Relaxed surfaces of Sc8C3N (R-3m)

Miller indices refer to the conventional cell with roughly a = 6.6 Å, c = 16.4 Å. A slab's termination, or an adsorbate's site, needn't be the most stable one. Unless it was free, the lattice is the bulk crystal's, which may come from another functional.

A (0001) slab with CNSc8 beyond the crystal's formula (C10N4Sc32), relaxed in r2SCAN:
46
Lattice="6.6066 0 0 0 11.443 0 0 0 22.8527" pbc="T T F"
Sc 3.38 5.669 7.409
Sc 1.624 2.883 7.535
Sc 4.971 2.898 7.529
Sc 6.54 5.626 7.468
Sc 1.698 8.636 7.492
Sc 4.941 8.572 7.5
Sc 0.013 11.43 7.478
Sc 3.3 11.408 7.525
C 4.956 0.957 8.643
C 1.652 0.952 8.658
N 0.002 3.822 8.733
C 3.283 3.84 8.686
C 4.961 6.669 8.685
C 0.023 9.506 8.668
N 3.302 9.522 8.721
Sc 3.305 1.899 9.95
Sc 6.594 1.904 9.943
Sc 4.95 10.487 9.931
Sc 1.638 4.692 9.992
Sc 4.96 4.786 9.957
Sc 3.366 7.674 9.978
Sc 6.553 7.66 9.988
Sc 1.664 10.462 9.968
Sc 4.95 0.935 12.895
Sc 1.666 1.03 12.861
Sc 3.316 3.818 12.91
Sc 6.604 3.822 12.903
Sc 1.639 6.703 12.885
Sc 4.96 6.677 12.922
Sc 3.357 9.505 12.864
Sc 6.543 9.491 12.875
N 3.301 1.899 14.12
N 0.001 7.643 14.132
C 0.021 1.881 14.167
C 1.651 4.77 14.195
C 4.954 4.764 14.21
C 3.28 7.659 14.184
C 4.948 10.496 14.167
Sc 1.68 2.838 15.317
Sc 4.939 2.823 15.324
Sc 0.003 5.757 15.327
Sc 3.37 0.095 15.385
Sc 6.53 0.052 15.444
Sc 3.29 5.734 15.374
Sc 1.605 8.529 15.361
Sc 4.969 8.592 15.353

A (0001) slab with CNSc8 beyond the crystal's formula (C7N3Sc24), relaxed in r2SCAN:
34
Lattice="6.6066 0 0 -3.3033 5.7215 0 0 0 28.3067" pbc="T T F"
Sc 0 0.107 7.412
Sc -1.556 2.842 7.473
Sc 1.556 2.842 7.473
Sc 0 5.705 7.509
C 1.653 0.957 8.697
C 4.953 0.957 8.697
N 0 3.819 8.73
Sc 0 1.921 9.95
Sc 3.303 1.843 9.992
Sc -1.592 4.789 9.97
Sc 1.592 4.789 9.97
Sc 1.658 0.957 12.933
Sc 4.949 0.957 12.933
Sc 0 3.816 12.911
Sc 3.303 3.809 12.917
C 0 1.907 14.153
N 3.303 1.907 14.153
C -1.652 4.768 14.153
C 1.652 4.768 14.153
Sc 3.303 0.006 15.39
Sc 1.658 2.857 15.373
Sc 4.949 2.857 15.373
Sc 3.303 5.72 15.396
Sc 3.303 1.971 18.315
Sc -1.712 4.747 18.336
Sc 1.712 4.747 18.336
Sc 0 1.893 18.357
C 1.653 2.857 19.61
C 4.953 2.857 19.61
N 3.303 5.717 19.576
Sc 1.556 0.972 20.834
Sc 5.05 0.972 20.834
Sc 3.303 3.831 20.797
Sc 0 3.708 20.895
